Relaxed structures: Fm-3m Li2S(111) on I41/amd GdVO4(110)

7 cells of Li2S(111) on 3 of GdVO4(110), with [12-3] along [1-10]; the film is strained by +3.3% and −4.4% in the plane and +0.4% along its normal. The learned potential PET-MAD placed the film on the substrate, for up to three pairs of terminations. DFT then relaxed up to 6 Å on each side of the interface, with the rest of the substrate held and the rest of the film rigid, and the same atoms of each slab alone.

The interface (24 Gd, 84 Li, 96 O, 42 S and 24 V atoms), relaxed in r2SCAN+rVV10:
270
Lattice="-8.5894 5.3591 0 -0.7208 -10.7182 0 0 0 53.76" pbc="T T F"
O -2.048 -9.49 7.282
O -2.007 -6.587 7.275
O -4.67 -4.131 7.282
O -4.63 -1.228 7.275
O -7.293 1.228 7.282
O -7.253 4.131 7.275
V -2.033 -8.037 8.145
V -4.656 -2.678 8.145
V -7.279 2.681 8.145
Gd -6.33 -5.358 8.373
Gd -0.363 -5.358 8.373
Gd -2.986 0.001 8.373
O -3.47 -8.411 9.092
O -0.602 -7.664 9.102
O -6.093 -3.052 9.092
O -3.225 -2.304 9.102
O -8.716 2.307 9.092
O -5.848 3.055 9.102
O -4.73 -5.779 9.847
O -7.93 -4.934 9.842
O -1.963 -4.934 9.842
O -7.352 -0.42 9.847
O -1.386 -0.42 9.847
O -4.586 0.425 9.842
Gd -7.638 -2.679 10.706
Gd -1.672 -2.679 10.706
Gd -4.295 2.68 10.706
V -3.344 -5.358 10.758
V -5.967 0.001 10.758
V 0 0.001 10.758
O -0.917 -9.306 11.679
O -3.143 -6.774 11.673
O -3.54 -3.947 11.679
O -5.766 -1.415 11.673
O -6.163 1.412 11.679
O -8.389 3.944 11.673
O -6.133 -6.782 12.306
O -6.519 -3.937 12.304
O -0.553 -3.937 12.304
O -8.755 -1.423 12.306
O -2.789 -1.423 12.306
O -3.176 1.422 12.304
Gd -2.032 -8.039 13.232
V -6.327 -5.359 13.232
V -0.36 -5.359 13.232
Gd -4.655 -2.68 13.232
V -2.983 0 13.232
Gd -7.278 2.68 13.232
O -7.694 -5.793 14.162
O -1.728 -5.793 14.162
O -4.96 -4.925 14.162
O -4.351 -0.434 14.162
O -7.582 0.434 14.162
O -1.616 0.434 14.162
O -3.648 -7.605 14.832
O -9.006 -3.113 14.832
O -3.039 -3.113 14.832
O -6.271 -2.246 14.832
O -0.304 -2.246 14.832
O -5.662 2.246 14.832
Gd -3.344 -5.359 15.763
V -7.638 -2.68 15.763
V -1.672 -2.68 15.763
Gd -5.966 0 15.763
Gd 0 0 15.763
V -4.295 2.68 15.763
O -5.227 -6.62 16.693
O -7.427 -4.099 16.693
O -1.46 -4.099 16.693
O -7.85 -1.261 16.693
O -1.883 -1.261 16.693
O -4.083 1.261 16.693
O -1.821 -9.458 17.363
O -2.244 -6.62 17.363
O -4.444 -4.098 17.363
O -4.867 -1.261 17.363
O -7.066 1.261 17.363
O -7.489 4.099 17.363
V -2.032 -8.039 18.294
Gd -6.327 -5.359 18.294
Gd -0.36 -5.359 18.294
V -4.655 -2.68 18.294
Gd -2.983 0 18.294
V -7.278 2.68 18.294
O -3.4 -8.473 19.224
O -0.665 -7.605 19.224
O -6.023 -3.113 19.224
O -3.288 -2.246 19.224
O -8.646 2.246 19.224
O -5.911 3.113 19.224
O -4.711 -5.793 19.894
O -7.943 -4.925 19.894
O -1.976 -4.925 19.894
O -7.334 -0.434 19.894
O -1.367 -0.434 19.894
O -4.599 0.434 19.894
V -3.344 -5.359 20.825
Gd -7.638 -2.68 20.825
Gd -1.672 -2.68 20.825
V -5.966 0 20.825
V 0 0 20.825
Gd -4.295 2.68 20.825
O -3.144 -6.783 21.741
O -6.162 1.427 21.734
O -8.372 3.942 21.743
O -0.926 -9.306 21.761
O -3.551 -3.946 21.759
O -5.753 -1.407 21.762
O -6.097 -6.758 22.445
O -0.566 -3.959 22.42
O -8.724 -1.407 22.418
O -3.221 1.407 22.442
O -6.508 -3.933 22.47
O -2.779 -1.411 22.472
Gd -2.064 -8.028 23.346
Gd -7.214 2.687 23.333
V -6.286 -5.349 23.394
Gd -4.657 -2.684 23.402
V -8.931 -0.002 23.352
V -3.018 0.005 23.385
O -1.729 -5.82 24.249
O -7.65 -5.747 24.336
O -4.913 -4.952 24.322
O -4.387 -0.424 24.314
O -7.539 0.45 24.252
O -1.655 0.457 24.314
O -0.259 -2.093 24.757
O -9.073 -3.122 24.918
O -3.078 -3.188 24.998
O -6.228 -2.243 25.046
O -5.699 2.322 25.03
O -3.565 -7.655 25.063
V -1.548 -2.745 25.711
Gd -0.027 0.017 25.782
Gd -3.244 -5.347 25.897
V -7.716 -2.606 25.867
Gd -6.001 0.02 25.886
V -5.004 -8.022 25.966
O -1.141 -4.19 26.442
O -1.721 -1.415 26.734
O -7.881 -1.137 26.695
O -5.041 -6.579 26.854
O -7.657 -3.965 26.869
O -4.268 1.245 26.852
Li -0.377 -5.332 28.045
Li -2.723 -1.888 28.339
Li -6.927 -3.21 28.573
Li -4.612 -6.215 28.686
Li -4.889 1.028 28.686
S -2.754 -4.602 28.871
Li -1.964 -8.996 29.016
Li -7.388 3.955 28.957
S -4.927 -1.385 29.111
S -7.188 1.625 29.146
S -0.903 -0.569 29.448
S -8.83 -2.164 29.542
S -4.023 -8.29 29.669
S -6.467 -5.282 29.655
Li -0.778 -3.044 30.012
Li -4.667 -3.708 30.07
Li -7.028 -0.658 30.083
Li -2.323 -6.661 30.222
Li -3.072 0.104 30.295
Li -8.503 -4.42 30.409
Li -5.404 3.16 30.395
Li -4.894 -1.412 31.784
Li -7.226 1.613 31.794
Li -2.549 -4.471 31.915
Li -8.767 -2.139 31.907
Li -0.953 -0.656 31.885
Li -4.028 -8.297 31.994
Li -6.399 -5.233 31.98
S -0.752 -2.974 32.602
S -2.274 -6.724 32.741
S -4.613 -3.679 32.67
S -6.961 -0.632 32.675
S -3.083 0.092 32.722
S -8.515 -4.464 32.793
S -5.455 3.161 32.771
Li -2.028 -9.062 33.548
Li -4.379 -5.999 33.548
Li -0.492 -5.234 33.548
Li -6.73 -2.937 33.548
Li -2.843 -2.171 33.548
Li -5.194 0.891 33.548
Li -7.545 3.953 33.548
Li -2.254 -6.77 35.171
Li -8.493 -4.473 35.171
Li -4.605 -3.707 35.171
Li -0.718 -2.942 35.171
Li -6.957 -0.645 35.171
Li -3.07 0.12 35.171
Li -5.421 3.183 35.171
S -2.005 -9.065 36.001
S -4.356 -6.003 36.001
S -0.469 -5.237 36.001
S -6.707 -2.94 36.001
S -2.82 -2.175 36.001
S -5.171 0.888 36.001
S -7.523 3.95 36.001
Li -4.107 -8.296 36.83
Li -6.459 -5.234 36.83
Li -2.571 -4.468 36.83
Li -8.81 -2.171 36.83
Li -4.923 -1.406 36.83
Li -1.035 -0.64 36.83
Li -7.274 1.656 36.83
Li -1.983 -9.067 38.454
Li -4.334 -6.004 38.454
Li -0.447 -5.239 38.454
Li -6.685 -2.942 38.454
Li -2.798 -2.176 38.454
Li -5.149 0.886 38.454
Li -7.5 3.948 38.454
S -4.085 -8.299 39.283
S -6.436 -5.237 39.283
S -2.549 -4.471 39.283
S -8.787 -2.175 39.283
S -4.9 -1.409 39.283
S -1.013 -0.644 39.283
S -7.251 1.653 39.283
Li -2.3 -6.765 40.112
Li -8.538 -4.468 40.112
Li -4.651 -3.703 40.112
Li -0.764 -2.937 40.112
Li -7.002 -0.64 40.112
Li -3.115 0.125 40.112
Li -5.466 3.188 40.112
Li -4.062 -8.301 41.736
Li -6.413 -5.239 41.736
Li -2.526 -4.473 41.736
Li -8.764 -2.176 41.736
Li -4.877 -1.411 41.736
Li -0.99 -0.645 41.736
Li -7.228 1.652 41.736
S -2.282 -6.765 42.548
S -8.521 -4.468 42.548
S -4.633 -3.703 42.548
S -0.746 -2.937 42.548
S -6.985 -0.64 42.548
S -3.097 0.125 42.548
S -5.449 3.188 42.548
Li -2.035 -9.058 43.389
Li -4.386 -5.995 43.389
Li -0.499 -5.23 43.389
Li -6.737 -2.933 43.389
Li -2.85 -2.167 43.389
Li -5.201 0.895 43.389
Li -7.552 3.957 43.389
Li -2.266 -6.773 44.987
Li -8.504 -4.476 44.987
Li -4.617 -3.71 44.987
Li -0.73 -2.945 44.987
Li -6.968 -0.648 44.987
Li -3.081 0.118 44.987
Li -5.432 3.18 44.987
S -2.001 -9.061 45.856
S -4.352 -5.999 45.856
S -0.465 -5.233 45.856
S -6.704 -2.936 45.856
S -2.816 -2.171 45.856
S -5.168 0.892 45.856
S -7.519 3.954 45.856
Li -4.103 -8.293 46.534
Li -6.454 -5.23 46.534
Li -2.567 -4.465 46.534
Li -8.805 -2.168 46.534
Li -4.918 -1.402 46.534
Li -1.031 -0.637 46.534
Li -7.269 1.66 46.534

The strained slab of Fm-3m Li2S(111) alone (84 Li and 42 S atoms), relaxed in r2SCAN+rVV10:
126
Lattice="-8.5894 5.3591 0 -0.7208 -10.7182 0 0 0 32" pbc="T T F"
Li -1.932 -9.058 7.085
Li -4.283 -5.995 7.085
Li -0.396 -5.229 7.085
Li -6.634 -2.933 7.085
Li -2.747 -2.168 7.084
Li -5.098 0.896 7.084
Li -7.449 3.957 7.084
S -4.035 -8.29 7.766
S -6.387 -5.228 7.766
S -2.499 -4.462 7.765
S -8.738 -2.165 7.765
S -4.851 -1.4 7.765
S -0.963 -0.634 7.765
S -7.202 1.663 7.766
Li -2.239 -6.755 8.633
Li -8.478 -4.46 8.633
Li -4.59 -3.693 8.634
Li -0.703 -2.927 8.634
Li -6.941 -0.631 8.634
Li -3.055 0.135 8.633
Li -5.406 3.196 8.636
Li -4.007 -8.29 10.235
Li -6.359 -5.227 10.235
Li -2.471 -4.462 10.235
Li -8.71 -2.165 10.235
Li -4.822 -1.399 10.235
Li -0.935 -0.633 10.236
Li -7.174 1.662 10.236
S -2.227 -6.757 11.074
S -8.465 -4.461 11.074
S -4.578 -3.695 11.074
S -0.691 -2.929 11.074
S -6.929 -0.633 11.074
S -3.042 0.133 11.074
S -5.393 3.195 11.075
Li -1.984 -9.052 11.902
Li -4.335 -5.99 11.902
Li -0.448 -5.224 11.902
Li -6.686 -2.928 11.902
Li -2.799 -2.162 11.902
Li -5.15 0.9 11.902
Li -7.501 3.963 11.902
Li -2.21 -6.76 13.526
Li -8.449 -4.464 13.526
Li -4.561 -3.698 13.526
Li -0.674 -2.932 13.526
Li -6.912 -0.636 13.526
Li -3.025 0.13 13.526
Li -5.377 3.192 13.526
S -1.961 -9.056 14.355
S -4.312 -5.993 14.355
S -0.425 -5.228 14.355
S -6.663 -2.931 14.355
S -2.776 -2.165 14.355
S -5.127 0.897 14.355
S -7.479 3.959 14.355
Li -4.063 -8.287 15.184
Li -6.414 -5.224 15.184
Li -2.527 -4.459 15.184
Li -8.766 -2.162 15.184
Li -4.878 -1.397 15.184
Li -0.991 -0.631 15.184
Li -7.23 1.666 15.184
Li -1.938 -9.057 16.808
Li -4.29 -5.995 16.808
Li -0.403 -5.229 16.808
Li -6.641 -2.932 16.808
Li -2.754 -2.167 16.808
Li -5.105 0.896 16.808
Li -7.456 3.958 16.808
S -4.04 -8.29 17.638
S -6.392 -5.228 17.638
S -2.505 -4.462 17.638
S -8.743 -2.165 17.638
S -4.856 -1.4 17.638
S -0.969 -0.634 17.638
S -7.207 1.663 17.638
Li -2.256 -6.756 18.467
Li -8.494 -4.459 18.467
Li -4.607 -3.693 18.467
Li -0.72 -2.928 18.467
Li -6.958 -0.631 18.467
Li -3.071 0.135 18.467
Li -5.422 3.197 18.467
Li -4.018 -8.292 20.09
Li -6.369 -5.229 20.09
Li -2.482 -4.464 20.09
Li -8.72 -2.167 20.09
Li -4.833 -1.401 20.09
Li -0.946 -0.636 20.09
Li -7.184 1.661 20.09
S -2.238 -6.756 20.902
S -8.476 -4.459 20.902
S -4.589 -3.693 20.902
S -0.702 -2.928 20.902
S -6.941 -0.631 20.902
S -3.053 0.135 20.902
S -5.404 3.197 20.902
Li -1.99 -9.048 21.743
Li -4.342 -5.986 21.743
Li -0.455 -5.22 21.743
Li -6.693 -2.924 21.743
Li -2.806 -2.158 21.743
Li -5.157 0.904 21.743
Li -7.508 3.967 21.743
Li -2.222 -6.763 23.342
Li -8.46 -4.466 23.342
Li -4.573 -3.701 23.342
Li -0.686 -2.935 23.342
Li -6.924 -0.638 23.342
Li -3.037 0.127 23.342
Li -5.388 3.19 23.342
S -1.957 -9.052 24.21
S -4.308 -5.989 24.21
S -0.421 -5.224 24.21
S -6.659 -2.927 24.21
S -2.772 -2.162 24.21
S -5.123 0.901 24.21
S -7.475 3.963 24.21
Li -4.059 -8.283 24.889
Li -6.41 -5.221 24.889
Li -2.523 -4.455 24.889
Li -8.761 -2.158 24.889
Li -4.874 -1.393 24.889
Li -0.987 -0.627 24.889
Li -7.225 1.67 24.889
